Relaxed surfaces of MnGaCo2 (P4/mmm)

Miller indices refer to the conventional cell with roughly a = 4.0 Å, c = 2.9 Å. A slab's termination, or an adsorbate's site, needn't be the most stable one. Unless it was free, the lattice is the bulk crystal's, which may come from another functional.

A (100) slab (6 Co, 3 Ga and 3 Mn atoms, net moment 14.2 μB), relaxed in RPBE with the first 6 atoms held:
12
Lattice="2.9512 0 0 0 4.0444 0 0 0 24.3911" pbc="T T F"
Mn 0 0 5.864
Co 1.476 2.022 5.914
Co 1.476 0 7.911
Ga 0 2.022 7.928
Mn 0 0 9.934
Co 1.476 2.022 9.934
Co 1.476 0 11.948
Ga 0 2.022 11.958
Mn 0 0 13.994
Co 1.476 2.022 13.966
Co 1.476 0 15.944
Ga 0 2.022 16.029

A (100) slab with H added as an adsorbate (24 Co, 12 Ga, 1 H and 12 Mn atoms, net moment 56.4 μB), relaxed in RPBE with the first 24 atoms held:
49
Lattice="5.9023 4.0444 0 -5.9023 4.0444 0 0 0 24.3911" pbc="T T F"
Ga -2.951 2.022 5.86
Ga 0 2.022 5.86
Ga 2.951 2.022 5.86
Co -4.427 4.044 5.943
Co -1.476 4.044 5.943
Co 1.476 4.044 5.943
Co 4.427 4.044 5.943
Ga 0 6.067 5.86
Mn 0 0 7.893
Co -1.476 2.022 7.924
Co 1.476 2.022 7.924
Mn -2.951 4.044 7.893
Mn 0 4.044 7.893
Mn 2.951 4.044 7.893
Co -1.476 6.067 7.924
Co 1.476 6.067 7.924
Ga -2.951 2.022 9.934
Ga 0 2.022 9.934
Ga 2.951 2.022 9.934
Co -4.427 4.044 9.934
Co -1.476 4.044 9.934
Co 1.476 4.044 9.934
Co 4.427 4.044 9.934
Ga 0 6.067 9.934
Co -1.475 2.021 11.952
Co 1.476 2.024 11.953
Mn -2.95 4.042 11.954
Mn 0.001 4.043 11.957
Mn 2.95 4.043 11.957
Co -1.476 6.065 11.952
Co 1.476 6.066 11.951
Mn -0.001 8.087 11.954
Ga 0.001 2.013 13.959
Co -4.427 4.035 13.97
Co -1.483 4.037 13.985
Co 1.476 4.038 13.992
Co 4.434 4.037 13.985
Ga -2.952 6.057 13.959
Ga -0.003 6.055 13.957
Ga 2.954 6.055 13.957
Co -1.464 2.002 15.962
Co 1.476 2.042 15.978
Mn -2.967 4.025 16.039
Mn -0.017 4.031 16.023
Mn 2.968 4.031 16.023
Co -1.487 6.046 15.962
Co 1.476 6.055 15.967
Mn 0.016 8.07 16.039
H -4.427 3.265 17.029

A (100) slab with H added as an adsorbate (24 Co, 12 Ga, 1 H and 12 Mn atoms, net moment 56.5 μB), relaxed in RPBE with the first 24 atoms held:
49
Lattice="5.9023 4.0444 0 -5.9023 4.0444 0 0 0 24.3911" pbc="T T F"
Ga -2.951 2.022 5.86
Ga 0 2.022 5.86
Ga 2.951 2.022 5.86
Co -4.427 4.044 5.943
Co -1.476 4.044 5.943
Co 1.476 4.044 5.943
Co 4.427 4.044 5.943
Ga 0 6.067 5.86
Mn 0 0 7.893
Co -1.476 2.022 7.924
Co 1.476 2.022 7.924
Mn -2.951 4.044 7.893
Mn 0 4.044 7.893
Mn 2.951 4.044 7.893
Co -1.476 6.067 7.924
Co 1.476 6.067 7.924
Ga -2.951 2.022 9.934
Ga 0 2.022 9.934
Ga 2.951 2.022 9.934
Co -4.427 4.044 9.934
Co -1.476 4.044 9.934
Co 1.476 4.044 9.934
Co 4.427 4.044 9.934
Ga 0 6.067 9.934
Co -1.477 2.022 11.947
Co 1.477 2.022 11.947
Mn -2.951 4.044 11.956
Mn 0 4.046 11.953
Mn 2.951 4.044 11.956
Co -1.476 6.067 11.959
Co 1.476 6.067 11.959
Mn 0 8.087 11.953
Ga 0 2.022 13.941
Ga -2.943 2.022 13.959
Ga 2.943 2.022 13.959
Co -4.432 4.041 13.978
Co -1.471 4.048 13.978
Co 1.471 4.048 13.978
Co 4.432 4.041 13.978
Ga 0 6.067 13.974
Co -1.464 2.022 15.97
Co 1.464 2.022 15.97
Mn -2.951 4.044 16.028
Mn 2.951 4.044 16.028
Co -1.494 6.067 15.968
Co 1.494 6.067 15.968
Mn 0 4.06 16.06
Mn 0 8.074 16.06
H 0 2.022 16.877

A (100) slab with S added as an adsorbate (24 Co, 12 Ga, 12 Mn and 1 S atoms, net moment 55.8 μB), relaxed in RPBE with the first 24 atoms held:
49
Lattice="5.9023 4.0444 0 -5.9023 4.0444 0 0 0 24.3911" pbc="T T F"
Ga -2.951 2.022 5.86
Ga 0 2.022 5.86
Ga 2.951 2.022 5.86
Co -4.427 4.044 5.943
Co -1.476 4.044 5.943
Co 1.476 4.044 5.943
Co 4.427 4.044 5.943
Ga 0 6.067 5.86
Mn 0 0 7.893
Co -1.476 2.022 7.924
Co 1.476 2.022 7.924
Mn -2.951 4.044 7.893
Mn 0 4.044 7.893
Mn 2.951 4.044 7.893
Co -1.476 6.067 7.924
Co 1.476 6.067 7.924
Ga -2.951 2.022 9.934
Ga 0 2.022 9.934
Ga 2.951 2.022 9.934
Co -4.427 4.044 9.934
Co -1.476 4.044 9.934
Co 1.476 4.044 9.934
Co 4.427 4.044 9.934
Ga 0 6.067 9.934
Co -1.475 2.023 11.946
Co 1.475 2.023 11.946
Co -1.471 6.068 11.946
Co 1.471 6.068 11.946
Mn 0 0.002 11.96
Mn -2.951 4.045 11.964
Mn 0 4.044 11.96
Mn 2.951 4.045 11.964
Ga -2.936 6.068 13.927
Ga 2.936 6.068 13.927
Ga 0 2.022 13.951
Co -1.462 4.034 14
Co 1.462 4.034 14
Co -4.439 4.057 13.999
Co 4.439 4.057 13.999
Ga 0 6.068 13.959
Co -1.479 6.067 15.941
Co 1.479 6.067 15.941
Co -1.552 2.02 15.97
Co 1.552 2.02 15.97
Mn -2.951 4.042 16.014
Mn 2.951 4.042 16.014
Mn 0 4.063 16.118
Mn 0 8.065 16.115
S 0 2.018 17.48

A (100) slab (24 Co, 12 Ga and 12 Mn atoms, net moment 56.7 μB), relaxed in RPBE with the first 24 atoms held:
48
Lattice="5.9023 4.0444 0 -5.9023 4.0444 0 0 0 24.3911" pbc="T T F"
Ga -2.951 2.022 5.86
Ga 0 2.022 5.86
Ga 2.951 2.022 5.86
Co -4.427 4.044 5.943
Co -1.476 4.044 5.943
Co 1.476 4.044 5.943
Co 4.427 4.044 5.943
Ga 0 6.067 5.86
Mn 0 0 7.893
Co -1.476 2.022 7.924
Co 1.476 2.022 7.924
Mn -2.951 4.044 7.893
Mn 0 4.044 7.893
Mn 2.951 4.044 7.893
Co -1.476 6.067 7.924
Co 1.476 6.067 7.924
Ga -2.951 2.022 9.934
Ga 0 2.022 9.934
Ga 2.951 2.022 9.934
Co -4.427 4.044 9.934
Co -1.476 4.044 9.934
Co 1.476 4.044 9.934
Co 4.427 4.044 9.934
Ga 0 6.067 9.934
Mn 0 0 11.958
Co -1.476 2.022 11.956
Co 1.476 2.022 11.956
Mn -2.951 4.044 11.958
Mn 0 4.044 11.958
Mn 2.951 4.044 11.958
Co -1.475 6.066 11.957
Co 1.475 6.066 11.957
Ga -2.951 2.022 13.964
Ga 0 2.022 13.967
Ga 2.951 2.022 13.964
Co -4.427 4.044 13.981
Co -1.475 4.045 13.981
Co 1.475 4.045 13.981
Co 4.427 4.044 13.981
Ga 0 6.067 13.968
Co -1.475 2.022 15.977
Co 1.475 2.022 15.977
Mn -2.95 4.044 16.027
Mn 0 4.046 16.03
Mn 2.95 4.044 16.027
Co -1.48 6.067 15.979
Co 1.48 6.067 15.979
Mn 0 8.086 16.03
